Relaxed structures: Pnma TiB(101) on R-3m PdCoO2(0001)

4 cells of TiB(101) on 14 of PdCoO2(0001), with [12-1] along [1-100]; the film is strained by +4.2% and −0.5% in the plane and −0.4% along its normal. The learned potential PET-MAD placed the film on the substrate, for up to three pairs of terminations. DFT then relaxed up to 6 Å on each side of the interface, with the rest of the substrate held and the rest of the film rigid, and the same atoms of each slab alone.

The strained slab of Pnma TiB(101) alone (64 B and 64 Ti atoms), relaxed in r2SCAN+rVV10:
128
Lattice="-8.4511 -4.8792 0 2.817 -9.7584 0 0 0 26.88" pbc="T T F"
Ti 0.772 -10.882 6.678
Ti -2.045 -9.663 6.678
Ti -4.862 -8.443 6.678
Ti -7.679 -7.223 6.678
B -1.245 -11.783 6.993
B -4.062 -10.563 6.993
B -6.879 -9.343 6.993
B -1.245 -3.244 6.993
B 1.619 -8.683 7.237
B -1.198 -7.463 7.237
B -4.015 -6.243 7.237
B -6.832 -5.024 7.237
B -0.065 -8.748 7.483
B -2.882 -7.528 7.483
B -5.699 -6.308 7.482
B -0.065 -0.209 7.483
B -2.798 -11.537 7.69
B -5.615 -10.317 7.69
B 0.019 -4.218 7.69
B -2.798 -2.998 7.69
Ti -4.843 -12.655 7.878
Ti 0.791 -6.556 7.878
Ti -2.026 -5.336 7.878
Ti -4.843 -4.116 7.878
Ti -0.864 -10.835 8.986
Ti -3.681 -9.615 8.986
Ti -6.498 -8.395 8.986
Ti -0.864 -2.296 8.986
Ti 1.403 -9.214 9.371
Ti -1.414 -7.994 9.371
Ti -4.231 -6.774 9.371
Ti -7.048 -5.554 9.371
Ti -3.063 -12.295 10.179
Ti -5.88 -11.075 10.179
Ti -0.246 -4.976 10.179
Ti -3.063 -3.756 10.179
B -5.119 -13.371 10.445
B 0.515 -7.272 10.445
B -2.302 -6.052 10.445
B -5.119 -4.832 10.445
B -2.209 -10.076 10.723
B -5.026 -8.856 10.723
B 0.608 -2.757 10.723
B -2.209 -1.538 10.723
B -1.11 -11.46 11.212
B -3.927 -10.241 11.212
B -6.744 -9.021 11.212
B -1.11 -2.922 11.212
B 1.834 -8.113 11.396
B -0.983 -6.894 11.396
B -3.8 -5.674 11.396
B -6.617 -4.454 11.396
Ti -0.236 -9.222 11.658
Ti -3.053 -8.002 11.658
Ti -5.87 -6.782 11.658
Ti -0.236 -0.683 11.658
Ti -4.703 -12.315 12.549
Ti 0.931 -6.215 12.549
Ti -1.886 -4.996 12.549
Ti -4.703 -3.776 12.549
Ti -2.415 -10.595 12.954
Ti -5.232 -9.376 12.954
Ti 0.402 -3.276 12.954
Ti -2.415 -2.057 12.954
Ti 1.571 -8.807 13.847
Ti -1.247 -7.587 13.847
Ti -4.064 -6.367 13.847
Ti -6.881 -5.147 13.847
B -0.492 -9.898 14.096
B -3.309 -8.678 14.096
B -6.126 -7.458 14.096
B -0.492 -1.359 14.096
B -3.203 -12.681 14.314
B -6.02 -11.461 14.314
B -0.386 -5.362 14.314
B -3.203 -4.142 14.314
B -4.921 -12.846 14.822
B 0.713 -6.747 14.822
B -2.104 -5.527 14.822
B -4.921 -4.307 14.822
B 0.821 -10.75 15.033
B -1.996 -9.531 15.033
B -4.813 -8.311 15.033
B -7.63 -7.091 15.033
Ti -1.244 -11.846 15.27
Ti -4.061 -10.626 15.27
Ti -6.878 -9.406 15.27
Ti -1.244 -3.307 15.27
Ti -0.075 -8.828 16.163
Ti -2.892 -7.608 16.163
Ti -5.709 -6.388 16.163
Ti -0.075 -0.289 16.163
Ti -3.43 -13.236 16.586
Ti -6.247 -12.017 16.586
Ti -0.613 -5.917 16.586
Ti -3.43 -4.698 16.586
Ti -2.249 -10.195 17.454
Ti -5.066 -8.976 17.454
Ti 0.568 -2.877 17.454
Ti -2.249 -1.657 17.454
B -4.316 -11.29 17.698
B 1.318 -5.191 17.698
B -1.499 -3.971 17.698
B -4.316 -2.752 17.698
B 1.432 -9.188 17.926
B -1.385 -7.968 17.926
B -4.202 -6.749 17.926
B -7.019 -5.529 17.926
B -0.289 -9.373 18.434
B -3.106 -8.153 18.434
B -5.923 -6.933 18.434
B -0.289 -0.834 18.434
B -2.999 -12.124 18.617
B -5.816 -10.904 18.617
B -0.182 -4.805 18.617
B -2.999 -3.586 18.617
Ti -5.054 -13.239 18.885
Ti 0.58 -7.14 18.885
Ti -2.237 -5.92 18.885
Ti -5.054 -4.7 18.885
Ti -1.071 -11.398 19.703
Ti -3.888 -10.178 19.703
Ti -6.705 -8.959 19.703
Ti -1.071 -2.86 19.703
Ti 1.195 -9.81 20.158
Ti -1.622 -8.59 20.158
Ti -4.44 -7.37 20.158
Ti -7.257 -6.151 20.158
